Relaxed structures from a DFT study of Mo substituting for Si at the (211) twin boundary in C11b MoSi2

They can include metastable forms and reference structures, such as a clean host or a free molecule. Learned potentials proposed many of the starting structures, and made any amorphous part.

A slab (Mo55Si107), relaxed in r2SCAN with the first 27 atoms held:
162
Lattice="9.3072 3.9741 0 -2.8638 7.9482 0 0 0 37.88" pbc="T T F"
Si 3.594 4.459 16.245
Si -1.418 8.433 16.245
Si 5.742 8.433 16.245
Mo 1.453 3.088 16.674
Mo 3.601 7.062 16.674
Mo 5.749 11.036 16.674
Si 1.408 5.668 17.004
Si 8.568 5.668 17.004
Si 3.556 9.642 17.004
Si 2.414 1.414 18.241
Mo 4.373 2.893 18.238
Si -0.395 4.103 18.222
Si 6.764 4.103 18.222
Si 4.562 5.388 18.241
Mo -0.639 6.867 18.238
Mo 6.521 6.867 18.238
Si 1.752 8.077 18.222
Si 6.71 9.362 18.241
Si 1.387 5.667 19.472
Si 8.547 5.667 19.472
Si 3.535 9.641 19.472
Mo 1.431 3.083 19.799
Mo 3.579 7.056 19.799
Mo 5.727 11.031 19.799
Si 3.576 4.454 20.228
Si -1.435 8.428 20.228
Si 5.724 8.428 20.228
Si 2.682 2.358 6.5
Si 4.83 6.332 6.5
Si 6.978 10.306 6.5
Mo 0.69 0.852 6.986
Mo 2.837 4.826 6.986
Mo 4.985 8.8 6.986
Si 0.678 3.492 7.382
Si 7.837 3.492 7.382
Si 2.825 7.466 7.382
Si 0.742 5.976 7.827
Si 7.902 5.976 7.827
Si 2.89 9.951 7.827
Mo -1.429 4.635 8.3
Mo 5.73 4.635 8.3
Mo 0.719 8.609 8.3
Si 3.606 3.22 8.678
Si -1.406 7.194 8.678
Si 5.753 7.194 8.678
Si 1.425 1.798 9.207
Si 3.573 5.772 9.207
Si 5.721 9.746 9.207
Mo 1.433 4.366 9.721
Mo 8.592 4.366 9.721
Mo 3.581 8.34 9.721
Si -0.712 2.965 10.15
Si 6.448 2.965 10.15
Si 1.436 6.939 10.15
Si -0.714 5.507 10.584
Si 6.445 5.507 10.584
Si 1.434 9.481 10.584
Mo 4.307 4.109 11.09
Mo -0.704 8.084 11.09
Mo 6.455 8.084 11.09
Si 2.161 2.71 11.557
Si 4.309 6.684 11.557
Si 6.457 10.658 11.557
Si 0.008 1.279 12.024
Si 2.156 5.253 12.024
Si 4.303 9.227 12.024
Mo 0.008 3.852 12.501
Mo 7.167 3.852 12.501
Mo 2.156 7.826 12.501
Si 5.029 2.456 12.981
Si 0.018 6.43 12.981
Si 7.177 6.43 12.981
Si 5.014 4.998 13.4
Si 0.003 8.972 13.4
Si 7.162 8.972 13.4
Mo 2.876 3.588 13.909
Mo -2.136 7.562 13.909
Mo 5.024 7.562 13.909
Si 0.733 2.193 14.389
Si 2.881 6.167 14.39
Si 5.029 10.141 14.39
Si 0.699 4.723 14.807
Si 7.859 4.723 14.807
Si 2.847 8.697 14.807
Mo 5.726 3.331 15.302
Mo 0.715 7.305 15.302
Mo 7.874 7.305 15.301
Si 3.62 1.927 15.789
Si -1.392 5.901 15.788
Si 5.768 5.901 15.788
Si 3.603 1.924 20.686
Si -1.408 5.897 20.685
Si 5.75 5.897 20.687
Mo 5.708 3.325 21.181
Mo 0.697 7.3 21.18
Mo 7.856 7.299 21.181
Si 0.681 4.717 21.665
Si 7.839 4.716 21.666
Si 2.828 8.692 21.667
Si 0.715 2.186 22.084
Si 2.862 6.161 22.086
Si 5.009 10.134 22.086
Mo 2.854 3.582 22.561
Mo -2.157 7.555 22.561
Mo 5.002 7.556 22.562
Si 4.991 4.994 23.078
Si -0.017 8.97 23.072
Si 7.142 8.968 23.071
Si 5.01 2.452 23.491
Si 0.001 6.428 23.487
Si 7.159 6.426 23.488
Mo -0.006 3.847 23.983
Mo 7.151 3.845 23.983
Mo 2.14 7.825 23.987
Si -0.009 1.268 24.452
Si 2.14 5.249 24.454
Si 4.284 9.219 24.461
Si 2.143 2.708 24.928
Si 4.284 6.683 24.927
Si 6.432 10.651 24.925
Mo 4.282 4.104 25.375
Mo -0.729 8.075 25.372
Mo 6.432 8.078 25.374
Si -0.718 5.502 25.853
Si 6.432 5.501 25.855
Si 1.417 9.482 25.877
Si -0.725 2.95 26.319
Si 6.426 2.955 26.331
Si 1.42 6.945 26.338
Mo 8.575 4.348 26.775
Mo 1.43 4.365 26.778
Mo 3.571 8.333 26.803
Si 1.421 1.777 27.283
Si 3.572 5.75 27.265
Si 5.712 9.729 27.297
Si -1.444 7.174 27.728
Si 5.718 7.192 27.738
Si 3.542 3.187 27.825
Mo -1.432 4.607 28.162
Mo 5.71 4.616 28.161
Mo 0.687 8.604 28.183
Si 0.708 6.042 28.685
Si 7.841 6.009 28.669
Si 2.817 10.002 28.7
Si 0.723 3.461 29.114
Si 7.876 3.457 29.181
Si 2.885 7.449 29.216
Mo 0.685 0.893 29.534
Mo 2.849 4.883 29.568
Mo 5.01 8.856 29.591
Si 5.032 6.229 30.048
Si -2.123 6.203 30.078
Si -0.089 7.715 30.512
Si 7.187 7.689 30.496
Mo 2.595 2.397 30.632
Si 4.906 3.737 30.552
Mo 0.024 5.053 30.895
Mo 7.135 5.082 30.887
Mo 2.038 9.096 30.911
Si 0.022 2.49 31.398
Si 1.968 6.601 31.389
Si 4.118 10.562 31.359

A slab (Mo55Si107), relaxed in r2SCAN with the first 27 atoms held:
162
Lattice="9.3072 3.9741 0 -2.8638 7.9482 0 0 0 37.88" pbc="T T F"
Si 3.594 4.459 16.245
Si -1.418 8.433 16.245
Si 5.742 8.433 16.245
Mo 1.453 3.088 16.674
Mo 3.601 7.062 16.674
Mo 5.749 11.036 16.674
Si 1.408 5.668 17.004
Si 8.568 5.668 17.004
Si 3.556 9.642 17.004
Si 2.414 1.414 18.241
Mo 4.373 2.893 18.238
Si -0.395 4.103 18.222
Si 6.764 4.103 18.222
Si 4.562 5.388 18.241
Mo -0.639 6.867 18.238
Mo 6.521 6.867 18.238
Si 1.752 8.077 18.222
Si 6.71 9.362 18.241
Si 1.387 5.667 19.472
Si 8.547 5.667 19.472
Si 3.535 9.641 19.472
Mo 1.431 3.083 19.799
Mo 3.579 7.056 19.799
Mo 5.727 11.031 19.799
Si 3.576 4.454 20.228
Si -1.435 8.428 20.228
Si 5.724 8.428 20.228
Si 2.682 2.358 6.5
Si 4.83 6.332 6.5
Si 6.977 10.306 6.5
Mo 0.689 0.852 6.986
Mo 2.837 4.826 6.986
Mo 4.985 8.8 6.986
Si 0.677 3.492 7.382
Si 7.837 3.492 7.382
Si 2.825 7.466 7.382
Si 0.742 5.976 7.827
Si 7.901 5.976 7.827
Si 2.89 9.95 7.827
Mo -1.43 4.635 8.3
Mo 5.73 4.635 8.3
Mo 0.718 8.609 8.3
Si 3.605 3.219 8.678
Si -1.406 7.194 8.678
Si 5.753 7.194 8.678
Si 1.425 1.798 9.207
Si 3.573 5.772 9.207
Si 5.721 9.746 9.207
Mo 1.433 4.366 9.721
Mo 8.592 4.365 9.721
Mo 3.58 8.34 9.721
Si -0.712 2.965 10.15
Si 6.447 2.965 10.15
Si 1.436 6.939 10.15
Si -0.715 5.507 10.583
Si 6.445 5.507 10.583
Si 1.433 9.481 10.583
Mo 4.307 4.109 11.09
Mo -0.705 8.083 11.09
Mo 6.455 8.083 11.09
Si 2.161 2.71 11.556
Si 4.309 6.684 11.556
Si 6.456 10.658 11.556
Si 0.007 1.279 12.024
Si 2.155 5.253 12.024
Si 4.303 9.227 12.024
Mo 0.007 3.852 12.501
Mo 7.167 3.852 12.501
Mo 2.155 7.826 12.501
Si 5.029 2.456 12.981
Si 0.017 6.43 12.981
Si 7.177 6.43 12.981
Si 5.014 4.998 13.399
Si 0.003 8.972 13.399
Si 7.162 8.972 13.399
Mo 2.875 3.588 13.91
Mo -2.136 7.562 13.909
Mo 5.023 7.562 13.909
Si 0.733 2.192 14.389
Si 2.88 6.166 14.389
Si 5.028 10.14 14.389
Si 0.699 4.723 14.807
Si 7.859 4.723 14.807
Si 2.847 8.697 14.807
Mo 5.726 3.33 15.302
Mo 0.714 7.305 15.302
Mo 7.874 7.304 15.302
Si 3.619 1.927 15.787
Si -1.392 5.901 15.787
Si 5.767 5.901 15.787
Si 3.602 1.923 20.684
Si -1.409 5.897 20.684
Si 5.751 5.897 20.683
Mo 5.707 3.324 21.184
Mo 0.696 7.298 21.184
Mo 7.855 7.299 21.183
Si 0.679 4.715 21.665
Si 7.84 4.715 21.664
Si 2.827 8.689 21.666
Si 0.713 2.185 22.084
Si 2.861 6.159 22.084
Si 5.01 10.134 22.082
Mo 2.853 3.58 22.565
Mo -2.158 7.555 22.564
Mo 5.001 7.554 22.563
Si 4.993 4.992 23.069
Si -0.018 8.966 23.071
Si 7.14 8.967 23.071
Si 5.01 2.452 23.488
Si -0.001 6.427 23.489
Si 7.158 6.426 23.488
Mo -0.01 3.847 23.986
Mo 7.151 3.848 23.987
Mo 2.14 7.821 23.987
Si -0.009 1.267 24.458
Si 2.134 5.243 24.457
Si 4.286 9.215 24.452
Si 2.134 2.702 24.921
Si 4.284 6.679 24.922
Si 6.435 10.655 24.925
Mo 4.282 4.103 25.383
Mo -0.728 8.076 25.381
Mo 6.429 8.077 25.377
Si -0.723 5.5 25.854
Si 6.437 5.503 25.855
Si 1.42 9.478 25.854
Si -0.726 2.957 26.325
Si 6.441 2.963 26.323
Si 1.434 6.927 26.35
Mo 1.415 4.344 26.785
Mo 8.584 4.357 26.794
Mo 3.582 8.343 26.783
Si 1.408 1.777 27.293
Si 3.558 5.731 27.29
Si 5.725 9.737 27.29
Si 3.555 3.214 27.742
Si -1.439 7.188 27.737
Si 5.697 7.176 27.739
Mo -1.452 4.612 28.171
Mo 5.729 4.602 28.175
Mo 0.703 8.594 28.175
Si 0.691 6.004 28.678
Si 7.864 6.02 28.679
Si 2.857 10.021 28.663
Si 0.721 3.457 29.2
Si 7.903 3.481 29.216
Mo 2.938 7.447 29.333
Mo 0.723 0.907 29.574
Mo 2.856 4.872 29.606
Mo 5.035 8.874 29.611
Si 2.859 2.26 30.078
Si -2.1 6.235 30.087
Si 5.08 6.194 30.136
Si 4.98 3.733 30.523
Si -0.055 7.725 30.548
Si 7.137 7.709 30.511
Mo -0.03 5.051 30.917
Mo 7.14 5.075 30.915
Mo 2.135 9.041 30.927
Si -0.171 2.585 31.377
Si 4.132 10.595 31.455
Si 1.834 6.588 31.581

A slab (Mo55Si107), relaxed in r2SCAN with the first 27 atoms held:
162
Lattice="9.3072 3.9741 0 -2.8638 7.9482 0 0 0 37.88" pbc="T T F"
Si 3.594 4.459 16.245
Si -1.418 8.433 16.245
Si 5.742 8.433 16.245
Mo 1.453 3.088 16.674
Mo 3.601 7.062 16.674
Mo 5.749 11.036 16.674
Si 1.408 5.668 17.004
Si 8.568 5.668 17.004
Si 3.556 9.642 17.004
Si 2.414 1.414 18.241
Mo 4.373 2.893 18.238
Si -0.395 4.103 18.222
Si 6.764 4.103 18.222
Si 4.562 5.388 18.241
Mo -0.639 6.867 18.238
Mo 6.521 6.867 18.238
Si 1.752 8.077 18.222
Si 6.71 9.362 18.241
Si 1.387 5.667 19.472
Si 8.547 5.667 19.472
Si 3.535 9.641 19.472
Mo 1.431 3.083 19.799
Mo 3.579 7.056 19.799
Mo 5.727 11.031 19.799
Si 3.576 4.454 20.228
Si -1.435 8.428 20.228
Si 5.724 8.428 20.228
Si 2.682 2.359 6.5
Si 4.829 6.333 6.5
Si 6.977 10.307 6.5
Mo 0.689 0.853 6.986
Mo 2.837 4.827 6.986
Mo 4.985 8.801 6.986
Si 0.677 3.493 7.382
Si 7.836 3.493 7.382
Si 2.825 7.467 7.382
Si 0.742 5.977 7.827
Si 7.901 5.977 7.827
Si 2.89 9.951 7.827
Mo -1.43 4.636 8.3
Mo 5.73 4.636 8.3
Mo 0.718 8.61 8.3
Si 3.605 3.221 8.678
Si -1.406 7.195 8.678
Si 5.753 7.195 8.678
Si 1.425 1.799 9.207
Si 3.573 5.773 9.207
Si 5.721 9.747 9.207
Mo 1.433 4.366 9.721
Mo 8.592 4.366 9.721
Mo 3.58 8.34 9.721
Si -0.712 2.966 10.15
Si 6.447 2.966 10.15
Si 1.436 6.94 10.15
Si -0.714 5.508 10.584
Si 6.445 5.508 10.584
Si 1.433 9.482 10.584
Mo 4.307 4.11 11.09
Mo -0.705 8.084 11.089
Mo 6.455 8.084 11.089
Si 2.161 2.711 11.556
Si 4.309 6.685 11.556
Si 6.457 10.659 11.556
Si 0.007 1.279 12.024
Si 2.155 5.253 12.024
Si 4.303 9.228 12.024
Mo 0.008 3.852 12.501
Mo 7.167 3.852 12.501
Mo 2.155 7.826 12.501
Si 5.029 2.457 12.981
Si 0.017 6.431 12.981
Si 7.177 6.431 12.981
Si 5.014 4.998 13.4
Si 0.003 8.972 13.4
Si 7.162 8.972 13.4
Mo 2.876 3.588 13.909
Mo -2.136 7.562 13.909
Mo 5.023 7.562 13.909
Si 0.733 2.193 14.389
Si 2.881 6.167 14.389
Si 5.028 10.141 14.389
Si 0.699 4.724 14.807
Si 7.859 4.723 14.807
Si 2.847 8.698 14.807
Mo 5.726 3.331 15.302
Mo 0.714 7.305 15.302
Mo 7.874 7.305 15.302
Si 3.62 1.927 15.788
Si -1.392 5.901 15.787
Si 5.767 5.901 15.788
Si 3.602 1.924 20.686
Si -1.409 5.898 20.685
Si 5.75 5.898 20.685
Mo 5.707 3.325 21.182
Mo 0.696 7.299 21.183
Mo 7.856 7.299 21.182
Si 0.68 4.717 21.666
Si 7.839 4.716 21.665
Si 2.827 8.69 21.666
Si 0.713 2.187 22.084
Si 2.861 6.16 22.084
Si 5.009 10.134 22.084
Mo 2.852 3.582 22.563
Mo -2.158 7.557 22.565
Mo 5.001 7.556 22.562
Si 4.991 4.994 23.07
Si -0.021 8.969 23.074
Si 7.14 8.969 23.07
Si 5.009 2.453 23.488
Si -0.001 6.429 23.49
Si 7.158 6.428 23.488
Mo -0.009 3.85 23.988
Mo 7.15 3.847 23.983
Mo 2.138 7.822 23.987
Si -0.013 1.271 24.457
Si 2.135 5.247 24.46
Si 4.285 9.217 24.457
Si 2.134 2.71 24.928
Si 4.282 6.68 24.924
Si 6.43 10.654 24.924
Mo 4.279 4.102 25.375
Mo -0.728 8.082 25.385
Mo 6.427 8.078 25.374
Si 6.434 5.502 25.849
Si -0.727 5.506 25.857
Si 1.426 9.472 25.85
Si -0.727 2.964 26.332
Si 6.433 2.957 26.322
Si 1.418 6.942 26.344
Mo 1.42 4.366 26.799
Mo 8.579 4.357 26.781
Mo 3.567 8.332 26.795
Si 1.405 1.785 27.285
Si 3.556 5.753 27.293
Si 5.714 9.733 27.293
Si 3.56 3.205 27.733
Si 5.71 7.188 27.73
Si -1.451 7.183 27.767
Mo -1.451 4.614 28.16
Mo 5.703 4.609 28.155
Mo 0.682 8.583 28.206
Si 0.674 6.038 28.707
Si 7.844 6.013 28.668
Si 2.837 10.001 28.674
Si 0.715 3.467 29.18
Si 7.874 3.471 29.177
Si 2.898 7.443 29.206
Mo 0.68 0.923 29.593
Mo 2.858 4.867 29.579
Mo 5.012 8.856 29.572
Si 5.022 6.226 30.053
Si 2.829 2.317 30.168
Si -2.185 6.222 30.154
Si 4.953 3.731 30.5
Si 7.117 7.698 30.485
Mo -0.127 7.742 30.672
Mo -0.032 5.079 30.907
Mo 7.101 5.071 30.891
Mo 2.091 9.048 30.897
Si 1.992 6.515 31.35
Si 4.124 10.536 31.338
Si -0.207 2.581 31.431
